Relaxed surfaces of BeSiGa2As4 (I-4)

Miller indices refer to the conventional cell with roughly a = 5.5 Å, c = 10.8 Å. A slab's termination, or an adsorbate's site, needn't be the most stable one. Unless it was free, the lattice is the bulk crystal's, which may come from another functional.

A (110) slab (12 As, 3 Be, 6 Ga and 3 Si atoms), relaxed in r2SCAN with the first 8 atoms held:
24
Lattice="6.7188 0 0 -2.2144 6.3434 0 0 0 23.8331" pbc="T T F"
Be 0 0 10.915
Ga 2.252 3.172 10.915
As 2.369 5.612 10.86
As -0.014 2.257 10.971
As -1.172 5.535 12.747
Ga 3.359 0 12.86
Si -1.107 3.172 12.86
As 3.359 2.454 12.973
As -0.003 2.547 6.742
As 2.107 5.506 6.981
Ga 6.426 0.295 7.437
Be 1.915 3.325 7.483
Ga -1.058 3.145 8.848
As 3.324 2.356 8.881
Si 1.143 6.331 8.922
As -1.09 5.587 9.11
As 0.145 2.428 14.752
Ga -2.199 6.335 14.82
Be 2.29 3.126 14.862
As 2.259 5.396 14.902
Si 3.086 0.201 16.33
Ga 5.319 3.357 16.336
As 3.172 2.412 16.947
As -1.172 5.694 17.035

A (100) slab (16 As, 4 Be, 8 Ga and 4 Si atoms), relaxed in r2SCAN:
32
Lattice="5.5013 0 0 0 10.9563 0 0 0 25.1803" pbc="T T F"
As 1.025 0.651 6.897
As 4.866 9.72 7.052
Ga 2.898 10.727 8.377
Ga 0.347 2.201 8.624
Si 0.392 8.072 8.612
Be 2.037 6.359 8.854
As 1.408 4.234 9.63
As 4.043 6.933 9.67
As 4.061 1.321 9.954
As 1.393 9.656 10.027
Si 2.708 2.848 11.147
Be 0.062 0.066 11.205
Ga 5.377 5.512 11.156
Ga 2.832 8.273 11.338
As 1.368 1.372 12.47
As 3.914 4.232 12.596
As 4.338 9.71 12.585
As 1.383 6.85 12.711
Ga 5.42 2.794 13.842
Ga 2.875 0.033 14.024
Be 2.689 5.544 13.975
Si 0.043 8.326 14.033
As 1.357 4.178 15.153
As 4.191 6.799 15.226
As 4.209 1.455 15.51
As 1.343 9.712 15.55
Be 0.713 0.881 16.326
Si 2.359 2.594 16.568
Ga 2.404 7.679 16.556
Ga 5.354 5.248 16.803
As 3.386 4.241 18.128
As 1.726 6.129 18.283

A (102) slab (24 As, 6 Be, 12 Ga and 6 Si atoms), relaxed in r2SCAN with the first 16 atoms held:
48
Lattice="5.5013 0 0 0 15.5273 0 0 0 23.8305" pbc="T T F"
As 1.335 0.039 10.852
Si 2.751 1.933 10.972
As 1.494 3.939 10.98
Be 2.751 5.815 10.972
As 1.416 7.635 11.02
Ga 2.751 9.696 10.972
As 1.256 11.645 11.038
Ga 2.751 13.578 10.972
As 4.085 5.854 12.793
Ga 0 3.865 12.913
Si 0 7.747 12.913
As 4.245 9.754 12.921
Be 0 11.629 12.913
Ga 0 15.511 12.913
As 4.007 1.932 12.979
As 4.167 13.449 12.96
As 1.247 4 6.826
As 1.089 0.001 6.862
As 1.372 7.823 6.888
As 1.216 11.52 6.969
Ga 2.347 1.908 7.491
Be 2.4 9.718 7.533
Ga 2.356 13.593 7.509
Si 2.378 5.89 7.556
As 4.094 9.76 8.913
Be 0.075 15.509 8.935
Ga 0.002 3.86 9.005
Ga 0.036 7.801 8.987
Si 0.027 11.644 8.977
As 4.266 13.656 9.026
As 4.188 1.796 9.068
As 4.068 5.841 9.122
As 1.385 11.64 14.724
As 1.523 0.049 14.864
Be 2.776 1.917 14.901
As 1.448 3.737 14.9
Ga 2.769 5.816 14.899
As 1.277 7.755 14.916
Si 2.759 13.55 14.886
Ga 2.845 9.658 14.964
Ga 5.135 0.012 16.349
Si 5.122 3.905 16.31
Be 5.131 7.722 16.383
Ga 5.131 11.503 16.398
As 3.945 2.03 16.924
As 4.096 5.829 17
As 3.875 13.548 16.974
As 4.031 9.508 17.099

A (211) slab (20 As, 5 Be, 10 Ga and 5 Si atoms), relaxed in r2SCAN with the first 14 atoms held:
40
Lattice="6.7188 0 0 -0.0378 10.2795 0 0 0 25.6373" pbc="T T F"
As 5.509 2.905 10.981
Ga 6.681 8.807 11.171
As 4.415 9.675 11.466
Si 5.574 5.136 11.771
As 3.321 5.843 11.938
Be 4.467 1.464 12.371
As 2.331 2.119 12.699
Ga 3.322 8.071 12.971
As 1.005 8.777 13.381
Ga 2.214 4.4 13.571
As 6.667 5.267 13.866
Si 1.107 0.728 14.171
As 5.573 1.435 14.339
Be 6.681 7.335 14.772
As 5.464 4.36 7.031
As 4.476 0.593 7.68
Si 0.468 3.025 7.735
Be 6.606 0.836 8.059
As 3.118 7.371 8.314
Ga 5.236 6.299 8.474
Ga 4.377 2.783 8.706
As 2.178 3.847 9.083
Si 3.448 9.494 9.302
As 1.162 10.208 9.562
Be 2.273 5.95 9.905
As 0.106 6.53 10.305
Ga 1.114 2.171 10.597
As 4.567 8.015 15.005
Ga 5.657 3.642 15.455
As 3.322 4.401 15.821
Ga 4.457 10.213 16.031
As 2.175 0.915 16.31
Si 3.472 6.669 16.549
As 1.218 7.298 16.712
Be 1.831 3.113 16.821
Ga 0.669 9.535 17.352
As 6.601 3.449 17.734
Ga 6.454 5.815 17.866
As 5.224 9.633 18.361
As 4.574 7.196 18.619

A (121) slab (20 As, 5 Be, 10 Ga and 5 Si atoms), relaxed in r2SCAN with the first 15 atoms held:
40
Lattice="6.7188 0 0 0.0378 10.2795 0 0 0 25.7183" pbc="T T F"
As 3.462 8.87 10.745
Ga 1.145 8.08 10.947
As 2.266 2.298 11.149
Ga 6.719 1.472 11.547
As 1.146 5.766 11.771
Si 5.612 5.144 12.147
As 6.64 9.513 12.522
Be 4.504 8.816 12.747
As 5.676 2.999 13.146
Ga 3.359 2.208 13.347
As 4.518 6.706 13.55
Ga 2.252 5.88 13.947
As 3.398 10.174 14.171
Si 1.145 9.552 14.547
As 2.135 3.642 14.922
As 3.107 8.049 7.051
As 2.362 0.168 7.517
Si 1.38 6.752 7.878
As 1.426 4.441 8.012
Be 0.382 10.229 8.368
As 6.567 8.169 8.778
Ga 5.988 3.787 8.882
Ga 4.329 7.353 9.129
As 5.641 1.396 9.28
Si 3.322 0.679 9.66
As 4.346 5.099 10.07
Be 2.198 4.38 10.283
Be 6.71 2.939 15.139
As 1.16 7.409 15.53
As 6.632 0.772 15.897
Ga 5.513 6.757 15.857
As 5.554 4.387 16.462
Ga 4.379 10.177 16.451
Si 3.387 3.675 17.016
Be 2.591 7.067 17.197
As 4.487 8.062 17.584
Ga 1.229 1.587 17.758
As 3.592 1.555 18.092
Ga 0.501 3.906 18.112
As 2.437 5.253 18.486

A (110) slab (24 As, 6 Be, 12 Ga and 6 Si atoms), relaxed in r2SCAN:
48
Lattice="7.78 0 0 0 10.9563 0 0 0 25.7206" pbc="T T F"
As 2.118 1.44 6.709
As 5.686 1.432 6.973
Ga 0.072 0.525 7.36
Be 3.83 0.357 7.471
As 7.705 4.19 8.649
Ga 1.997 2.822 8.779
As 3.968 4.275 8.85
As 3.846 9.523 8.812
Si 5.792 2.81 8.894
As 0.045 9.538 8.976
Si 1.954 8.337 9.427
Ga 5.82 8.295 9.463
As 1.827 1.277 10.834
As 5.962 1.284 10.784
Ga 7.776 5.249 10.799
Be 3.899 5.276 10.832
As 2.059 6.614 10.907
Be 7.774 10.911 10.945
Ga 3.903 10.953 10.983
As 5.728 6.587 11.101
As 3.828 4.043 12.743
Si 1.934 2.61 12.774
Ga 5.851 2.65 12.804
As 7.711 9.544 12.754
Ga 1.929 8.128 12.917
Si 5.846 8.088 12.946
As 0.069 4.066 12.967
As 3.952 9.521 12.977
As 2.052 1.109 14.619
Ga 3.877 5.475 14.737
As 5.721 1.136 14.813
Be 0.006 5.433 14.775
As 1.818 6.762 14.936
As 5.953 6.755 14.887
Ga 0.004 10.727 14.922
Be 3.881 10.754 14.889
Ga 1.96 2.817 16.258
Si 5.826 2.859 16.294
As 7.735 4.06 16.744
Si 1.988 8.288 16.826
As 3.934 4.045 16.909
Ga 5.783 8.3 16.942
As 3.812 9.753 16.871
As 0.075 9.668 17.071
Be 3.95 5.835 18.25
Ga 7.708 6.003 18.36
As 2.094 6.91 18.748
As 5.662 6.918 19.012
